Relaxed structures from a DFT study of these cases:
- Ru in place of one Si atom in the top plane of the Si-terminated CoSi2(111) surface
- Ru in place of one Si atom 1.5 Å below the Si-terminated CoSi2(111) surface
- Ru in place of one Si atom 4.5 Å below the Si-terminated CoSi2(111) surface
- Ru in place of one Si atom 6.1 Å below the Si-terminated CoSi2(111) surface

They can include metastable forms, forms that only their symmetry keeps from distorting, and reference structures, such as a clean host or a free molecule. Many lattices were held, and may come from another functional. Learned potentials proposed many of the starting structures, and made any amorphous part.

A slab (16 Co, 1 Ru and 31 Si atoms), relaxed in rev-vdW-DF2 with the first 12 atoms held:
48
Lattice="7.5604 0 0 -3.7802 6.5475 0 0 0 24.3" pbc="T T F"
Si 0 2.183 5.5
Si 3.78 2.183 5.5
Si -1.89 5.456 5.5
Si 1.89 5.456 5.5
Co 1.89 1.091 6.272
Co 5.67 1.091 6.272
Co 0 4.365 6.272
Co 3.78 4.365 6.272
Si 0 0 7.043
Si 3.78 0 7.043
Si -1.89 3.274 7.043
Si 1.89 3.274 7.043
Si 1.885 1.094 8.561
Si 5.675 1.094 8.561
Si 0 4.359 8.561
Si 3.78 4.365 8.554
Co 3.78 0 9.36
Co 1.899 3.279 9.371
Co 5.661 3.279 9.371
Co 3.78 6.537 9.371
Si 0 2.182 10.11
Si 3.78 2.193 10.151
Si -1.899 5.451 10.151
Si 1.9 5.451 10.151
Si 3.781 0 11.595
Si 1.916 3.288 11.668
Si 5.645 3.289 11.668
Si 3.78 6.517 11.668
Co 0 2.182 12.415
Co 3.78 2.195 12.503
Co -1.9 5.45 12.503
Co 1.901 5.45 12.503
Si 1.803 1.142 13.158
Si 5.758 1.142 13.158
Si 0 4.264 13.158
Si 3.781 4.365 13.338
Ru 3.781 0 14.036
Si 0.001 2.183 14.762
Si 3.781 2.286 14.885
Si -1.978 5.405 14.885
Si 1.98 5.405 14.885
Co 1.867 1.105 15.481
Co 5.695 1.105 15.481
Co 0.001 4.338 15.481
Co 3.781 4.365 15.834
Si 0.001 0.088 16.257
Si -1.813 3.23 16.257
Si 1.814 3.23 16.257

A slab (16 Co, 1 Ru and 31 Si atoms), relaxed in rev-vdW-DF2 with the first 12 atoms held:
48
Lattice="7.5604 0 0 -3.7802 6.5475 0 0 0 24.3" pbc="T T F"
Si 0 2.183 5.5
Si 3.78 2.183 5.5
Si -1.89 5.456 5.5
Si 1.89 5.456 5.5
Co 1.89 1.091 6.272
Co 5.67 1.091 6.272
Co 0 4.365 6.272
Co 3.78 4.365 6.272
Si 0 0 7.043
Si 3.78 0 7.043
Si -1.89 3.274 7.043
Si 1.89 3.274 7.043
Si 1.89 1.093 8.563
Si 5.67 1.091 8.554
Si 0.001 4.364 8.563
Si 3.779 4.364 8.563
Co 0.001 -0.001 9.362
Co 3.779 -0.001 9.362
Co -1.89 3.275 9.362
Co 1.89 3.274 9.374
Si -0.002 2.181 10.134
Si 3.783 2.181 10.134
Si 1.89 5.459 10.134
Si -1.89 5.456 10.169
Si -0.001 0.001 11.665
Si 3.781 0 11.665
Si -1.89 3.273 11.665
Si 1.89 3.274 11.685
Co -0.002 2.181 12.462
Co 3.782 2.181 12.462
Co -1.89 5.456 12.478
Co 1.89 5.458 12.462
Si 1.89 1.089 13.236
Si 5.67 1.091 13.241
Si -0.002 4.366 13.236
Si 3.782 4.366 13.236
Si 0.025 2.197 14.776
Si 3.755 2.197 14.776
Si 1.89 5.427 14.776
Ru -1.891 5.456 14.835
Co 1.89 1.117 15.538
Co 5.67 1.091 15.548
Co 0.022 4.352 15.538
Co 3.758 4.352 15.538
Si 3.794 0.009 16.185
Si 7.546 0.008 16.185
Si 1.89 3.274 16.219
Si 5.67 3.257 16.185

A slab (16 Co, 1 Ru and 31 Si atoms), relaxed in rev-vdW-DF2 with the first 12 atoms held:
48
Lattice="7.5604 0 0 -3.7802 6.5475 0 0 0 24.3" pbc="T T F"
Si 0 2.183 5.5
Si 3.78 2.183 5.5
Si -1.89 5.456 5.5
Si 1.89 5.456 5.5
Co 1.89 1.091 6.272
Co 5.67 1.091 6.272
Co 0 4.365 6.272
Co 3.78 4.365 6.272
Si 0 0 7.043
Si 3.78 0 7.043
Si -1.89 3.274 7.043
Si 1.89 3.274 7.043
Si 1.889 1.091 8.551
Si 5.671 1.091 8.551
Si 0 4.365 8.56
Si 3.78 4.366 8.551
Co 0 0 9.353
Co 3.78 0.005 9.391
Co 1.894 3.272 9.391
Co 5.666 3.272 9.391
Si 0 2.177 10.141
Si 3.78 2.183 10.132
Si -1.895 5.459 10.141
Si 1.895 5.459 10.141
Ru 0 0 11.693
Si -1.871 3.285 11.71
Si 1.87 3.285 11.71
Si 0 6.525 11.71
Co 0 2.188 12.479
Co 3.78 2.183 12.451
Co -1.886 5.454 12.478
Co 1.886 5.454 12.479
Si 1.891 1.092 13.267
Si 5.669 1.092 13.267
Si 0 4.365 13.264
Si 3.78 4.364 13.267
Si 0 2.205 14.802
Si 3.78 2.183 14.79
Si -1.872 5.446 14.802
Si 1.871 5.446 14.802
Co 1.891 1.092 15.552
Co 5.669 1.092 15.553
Co 0 4.365 15.589
Co 3.78 4.364 15.552
Si -0.001 0.001 16.256
Si 3.78 0.013 16.256
Si 1.901 3.267 16.256
Si 5.659 3.268 16.256

A slab (16 Co, 1 Ru and 31 Si atoms), relaxed in rev-vdW-DF2 with the first 12 atoms held:
48
Lattice="7.5604 0 0 -3.7802 6.5475 0 0 0 24.3" pbc="T T F"
Si 0 2.183 5.5
Si 3.78 2.183 5.5
Si -1.89 5.456 5.5
Si 1.89 5.456 5.5
Co 1.89 1.091 6.272
Co 5.67 1.091 6.272
Co 0 4.365 6.272
Co 3.78 4.365 6.272
Si 0 0 7.043
Si 3.78 0 7.043
Si -1.89 3.274 7.043
Si 1.89 3.274 7.043
Si 1.89 1.092 8.577
Si 5.67 1.095 8.561
Si -0.003 4.363 8.562
Si 3.783 4.363 8.561
Co 0.001 0.001 9.361
Co 3.779 0.001 9.361
Co -1.89 3.274 9.382
Co 1.89 3.272 9.361
Si 0.019 2.172 10.127
Si 3.761 2.172 10.127
Si -1.89 5.478 10.127
Ru 1.89 5.457 10.147
Si -1.89 3.274 11.701
Si 1.89 3.28 11.7
Si 0.005 6.545 11.7
Si 3.775 6.545 11.7
Co -0.009 2.188 12.445
Co 3.789 2.188 12.445
Co -1.89 5.447 12.445
Co 1.89 5.457 12.486
Si 1.89 1.092 13.248
Si 5.67 1.091 13.292
Si 0 4.366 13.292
Si 3.779 4.366 13.292
Si -0.006 2.187 14.787
Si 3.785 2.187 14.787
Si -1.89 5.451 14.788
Si 1.89 5.457 14.787
Co 1.89 1.092 15.524
Co 5.67 1.096 15.588
Co -0.003 4.364 15.588
Co 3.783 4.364 15.588
Si 0.009 0.007 16.258
Si 3.77 0.007 16.258
Si -1.891 3.275 16.288
Si 1.89 3.263 16.258

A slab (16 Co, 1 Ru and 31 Si atoms), relaxed in rev-vdW-DF2 with the first 12 atoms held:
48
Lattice="7.5604 0 0 -3.7802 6.5475 0 0 0 24.3" pbc="T T F"
Si 0 2.183 5.5
Si 3.78 2.183 5.5
Si -1.89 5.456 5.5
Si 1.89 5.456 5.5
Co 1.89 1.091 6.272
Co 5.67 1.091 6.272
Co 0 4.365 6.272
Co 3.78 4.365 6.272
Si 0 0 7.043
Si 3.78 0 7.043
Si -1.89 3.274 7.043
Si 1.89 3.274 7.043
Si 5.67 0.99 8.483
Si -0.037 4.373 8.543
Si 3.818 4.373 8.543
Si 1.89 1.108 8.593
Co 5.67 3.216 9.388
Co 1.89 3.432 9.405
Co -3.759 6.532 9.384
Co -0.022 6.532 9.384
Si 0.11 2.243 10.112
Si 3.67 2.243 10.112
Si -1.89 5.414 10.124
Ru 5.67 1.082 10.924
Si 1.89 3.159 11.746
Si -0.066 6.379 11.709
Si 3.846 6.379 11.709
Si -1.89 3.294 11.764
Co 1.89 5.353 12.39
Co -0.013 2.064 12.472
Co 3.793 2.064 12.472
Co -1.89 5.362 12.522
Si 1.89 1.012 13.276
Si 0.028 4.253 13.273
Si 3.752 4.253 13.273
Si 5.67 0.993 13.401
Si 0 2.08 14.807
Si 3.78 2.08 14.807
Si 1.89 5.345 14.766
Si -1.89 5.358 14.834
Co 1.89 0.997 15.573
Co 5.67 0.969 15.636
Co 0.01 4.261 15.555
Co 3.77 4.261 15.555
Si 1.89 3.173 16.265
Si 5.67 3.181 16.264
Si -0.017 6.432 16.275
Si 3.798 6.432 16.275
